Relaxed structures: P4/nmm BiOCl(001) on Fd-3m Ge(100)

1 cell of BiOCl(001) on 1 of Ge(100), with [010] along [011]; the film is strained by +2.8% and +2.8% in the plane and −3.6% along its normal. The learned potential PET-MAD placed the film on the substrate, for up to three pairs of terminations. DFT then relaxed up to 6 Å on each side of the interface, with the rest of the substrate held and the rest of the film rigid, and the same atoms of each slab alone.

The interface (6 Bi, 6 Cl, 16 Ge, 2 H and 6 O atoms), relaxed in r2SCAN+rVV10:
36
Lattice="4.0008 0 0 0 4.0008 0 0 0 57.6" pbc="T T F"
H 1.194 2.016 7.066
H 2.812 2.007 7.071
Ge 0.005 2.009 8.01
Ge 0.003 0.008 9.388
Ge 2.004 0.005 10.797
Ge 2.001 2.005 12.218
Ge 0 2 13.635
Ge 0 0 15.049
Ge 2 0 16.464
Ge 2 2 17.878
Ge 0 2 19.293
Ge 0 0 20.707
Ge 2 0 22.122
Ge 2 2 23.536
Ge 0.005 1.998 24.961
Ge 3.993 3.998 26.393
Ge 1.974 3.993 27.872
Ge 2.916 1.991 29.039
Cl 1.582 2.04 31.406
Bi 3.598 0.038 32.71
O 1.599 0.036 33.901
O 3.605 2.038 33.902
Bi 1.599 2.038 35.119
Cl 3.609 0.035 36.401
Cl 1.609 2.035 38.479
Bi 3.609 0.034 39.769
O 1.609 0.035 40.984
O 3.61 2.033 40.983
Bi 1.609 2.034 42.198
Cl 3.609 0.035 43.486
Cl 1.609 2.035 45.564
Bi 3.598 0.038 46.863
O 1.602 0.041 48.066
O 3.603 2.036 48.071
Bi 1.59 2.029 49.279
Cl 3.615 0.045 50.609

The strained slab of P4/nmm BiOCl(001) alone (6 Bi, 6 Cl and 6 O atoms), relaxed in r2SCAN+rVV10:
18
Lattice="4.0008 0 0 0 4.0008 0 0 0 33.6" pbc="T T F"
Cl 1.646 2.031 7.191
Bi 3.647 0.029 8.518
O 1.646 0.029 9.724
O 3.648 2.03 9.726
Bi 1.648 2.033 10.932
Cl 3.647 0.027 12.219
Cl 1.647 2.027 14.297
Bi 3.647 0.026 15.586
O 1.647 0.027 16.802
O 3.648 2.025 16.8
Bi 1.647 2.026 18.016
Cl 3.647 0.027 19.304
Cl 1.647 2.027 21.382
Bi 3.636 0.029 22.68
O 1.64 0.033 23.884
O 3.641 2.028 23.889
Bi 1.628 2.021 25.096
Cl 3.652 0.037 26.427
